Relaxed structures: P-3m1 Ag2F(01-11) on Fm-3m HoTe(100)

6 cells of Ag2F(01-11) on 6 of HoTe(100), with [5-1-4-3] along [01-3]; the film is strained by +0.5% and −0.9% in the plane and +0.5% along its normal. The learned potential PET-MAD placed the film on the substrate, for up to three pairs of terminations. DFT then relaxed up to 6 Å on each side of the interface, with the rest of the substrate held and the rest of the film rigid, and the same atoms of each slab alone.

The interface (60 Ag, 30 F, 24 Ho and 24 Te atoms), relaxed in r2SCAN+rVV10:
138
Lattice="4.3053 8.6106 0 -8.6106 8.6106 0 0 0 38.4" pbc="T T F"
Te 0.009 4.272 7.554
Te -4.296 8.577 7.554
Te 0.009 8.578 7.554
Te -4.296 12.883 7.554
Te 0.009 12.883 7.554
Te -4.296 17.188 7.554
Ho -2.144 6.425 8.244
Ho 2.161 6.425 8.244
Ho -6.449 10.73 8.244
Ho -2.144 10.73 8.244
Ho 2.161 10.73 8.244
Ho -2.144 15.036 8.244
Ho 0.009 4.268 10.66
Ho -4.297 8.573 10.66
Ho 0.009 8.573 10.66
Ho -4.297 12.879 10.66
Ho 0.009 12.879 10.66
Ho -4.297 17.184 10.66
Te -2.144 6.424 11.203
Te 2.162 6.424 11.203
Te -6.449 10.729 11.203
Te -2.144 10.729 11.203
Te 2.162 10.729 11.203
Te -2.144 15.034 11.203
Te 0.001 8.586 13.879
Te 0.006 4.257 13.982
Te -4.307 12.885 13.967
Te 0.012 12.893 14.033
Te -4.299 17.186 13.954
Te -4.298 8.592 14.085
Ho -2.127 6.436 14.174
Ho 2.151 10.709 14.213
Ho -2.165 15.031 14.222
Ho 2.139 6.429 14.291
Ho -6.447 10.741 14.315
Ho -2.13 10.753 14.304
Te -1.924 6.628 17.057
Te 1.992 10.324 17.104
Te -2.386 15.118 17.185
Te 1.884 6.174 17.332
Te -6.239 10.826 17.315
Te -2.09 10.834 17.38
Ho -4.272 8.44 17.989
Ho -4.351 4.486 18.46
Ho -0.005 8.505 18.5
Ho -0.196 3.804 18.62
Ho -4.31 13.009 18.56
F -2.299 4.179 18.968
Ho 3.8 8.278 18.979
F -4.228 6.544 19.069
F -0.118 1.817 19.32
F -4.466 14.847 19.672
F -3.936 9.191 19.81
F -4.122 12.084 20.329
Ag 1.226 6.199 20.593
Ag -1.047 9.834 20.979
Ag -1.6 12.635 20.962
Ag -1.299 7.154 21.116
Ag 1.644 8.811 21.085
Ag -6.404 6.869 21.216
Ag 1.053 11.579 21.238
Ag -6.73 12.269 21.177
Ag -5.8 9.631 21.258
Ag -3.73 5.74 21.381
Ag -0.808 4.442 21.476
Ag -8.41 8.876 21.622
F -2.596 12.192 23.072
Ag 2.892 7.351 23.319
F -1.948 9.365 23.257
Ag 2.28 10.261 23.424
Ag -4.894 13.09 23.411
Ag 1.085 5.366 23.534
Ag -3.415 7.462 23.495
Ag -4.126 10.323 23.505
F -3.487 14.982 23.52
F -0.379 3.456 23.638
Ag -2.729 4.519 23.597
Ag -5.444 5.487 23.599
F -1.102 6.42 23.601
Ag -6.074 8.266 23.64
Ag 0.304 8.315 23.561
Ag -6.779 11.093 23.622
Ag -0.401 11.177 23.633
F 0.288 0.711 23.827
F 0.853 2.348 25.91
Ag -1.376 3.302 25.856
Ag -4.088 4.266 25.95
F 0.135 5.218 25.91
Ag -2.094 6.172 25.856
Ag -4.806 7.136 25.95
Ag 1.652 7.136 25.95
F -7.04 8.088 25.91
F -0.582 8.088 25.91
Ag -2.811 9.042 25.856
Ag 3.647 9.042 25.856
Ag -5.524 10.007 25.95
Ag 0.934 10.007 25.95
F -1.3 10.958 25.91
Ag -3.529 11.913 25.856
Ag -6.241 12.877 25.95
F -2.017 13.828 25.91
Ag -4.246 14.783 25.856
Ag -0.002 2.172 28.209
F 1.55 4.052 28.234
Ag -0.719 5.042 28.209
F -5.626 6.922 28.234
F 0.832 6.922 28.234
Ag -7.895 7.912 28.209
Ag -1.437 7.912 28.209
F -6.343 9.792 28.234
F 0.115 9.792 28.234
Ag -2.154 10.782 28.209
F -0.603 12.662 28.234
Ag -2.872 13.652 28.209
Ag -2.703 3.055 28.309
Ag -3.421 5.926 28.309
Ag -4.138 8.796 28.309
Ag 2.319 8.796 28.309
Ag -4.856 11.666 28.309
Ag -5.574 14.536 28.309
Ag -1.403 1.856 30.629
Ag 0.594 3.857 30.566
Ag -2.12 4.726 30.629
Ag -6.582 6.728 30.566
Ag -0.124 6.728 30.566
Ag -2.838 7.596 30.629
Ag 3.62 7.596 30.629
Ag -7.299 9.598 30.566
Ag -0.841 9.598 30.566
Ag -3.555 10.467 30.629
Ag -1.559 12.468 30.566
Ag -4.273 13.337 30.629
F -4.358 5.725 30.797
F 2.1 5.725 30.797
F -5.075 8.595 30.797
F 1.383 8.595 30.797
F -5.793 11.465 30.797
F 0.665 11.465 30.797

The strained slab of P-3m1 Ag2F(01-11) alone (60 Ag and 30 F atoms), relaxed in r2SCAN+rVV10:
90
Lattice="4.3053 8.6106 0 -8.6106 8.6106 0 0 0 23.04" pbc="T T F"
F -1.084 1.853 6.687
F -1.801 4.723 6.685
F -2.521 7.593 6.687
F -3.237 10.464 6.686
F -3.954 13.334 6.686
F -4.672 16.204 6.687
Ag -4.057 5.715 6.789
Ag 2.4 5.717 6.789
Ag -4.776 8.587 6.789
Ag 1.682 8.587 6.789
Ag -5.493 11.458 6.788
Ag 0.965 11.457 6.789
Ag 0.419 3.722 6.876
Ag -0.299 6.592 6.877
Ag -7.474 9.463 6.876
Ag -1.017 9.462 6.877
Ag -1.734 12.332 6.876
Ag -2.45 15.203 6.877
Ag -2.739 4.515 9.11
Ag -3.457 7.386 9.109
Ag 3.002 7.386 9.11
Ag -4.175 10.257 9.108
Ag 2.284 10.256 9.11
Ag -4.892 13.127 9.109
F 0.197 0.662 9.207
F -0.521 3.533 9.207
Ag 1.029 5.409 9.206
F -1.24 6.403 9.207
Ag -6.146 8.279 9.207
Ag 0.312 8.279 9.206
F -1.957 9.273 9.207
Ag -6.863 11.149 9.206
Ag -0.406 11.149 9.206
F -2.674 12.143 9.207
Ag -1.123 14.019 9.207
F -3.391 15.014 9.207
F 0.862 2.349 11.53
Ag -1.367 3.303 11.476
F 0.144 5.219 11.53
Ag -2.085 6.174 11.476
F -7.031 8.089 11.53
F -0.573 8.089 11.53
Ag -2.802 9.044 11.476
Ag 3.656 9.044 11.476
F -1.291 10.96 11.53
Ag -3.52 11.914 11.476
F -2.009 13.83 11.53
Ag -4.237 14.784 11.476
Ag -4.08 4.267 11.569
Ag -4.797 7.138 11.569
Ag 1.661 7.138 11.569
Ag -5.515 10.008 11.569
Ag 0.943 10.008 11.569
Ag -6.232 12.878 11.569
Ag 0.007 2.173 13.829
Ag -0.71 5.043 13.829
Ag -7.886 7.913 13.829
Ag -1.428 7.913 13.829
Ag -2.146 10.783 13.829
Ag -2.863 13.654 13.829
Ag -2.695 3.057 13.928
F 1.558 4.053 13.854
Ag -3.412 5.927 13.928
F -5.617 6.923 13.854
F 0.841 6.923 13.854
Ag -4.13 8.797 13.928
Ag 2.328 8.797 13.928
F -6.334 9.793 13.854
F 0.123 9.793 13.854
Ag -4.847 11.667 13.928
F -0.594 12.664 13.854
Ag -5.565 14.537 13.928
Ag -1.394 1.857 16.249
Ag 0.603 3.859 16.186
Ag -2.111 4.727 16.249
Ag -6.573 6.729 16.186
Ag -0.115 6.729 16.186
Ag -2.829 7.598 16.249
Ag 3.629 7.598 16.249
Ag -7.291 9.599 16.186
Ag -0.833 9.599 16.186
Ag -3.546 10.468 16.249
Ag -1.55 12.469 16.186
Ag -4.264 13.338 16.249
F -4.349 5.726 16.417
F 2.109 5.726 16.417
F -5.067 8.596 16.417
F 1.391 8.596 16.417
F -5.784 11.466 16.417
F 0.674 11.466 16.417
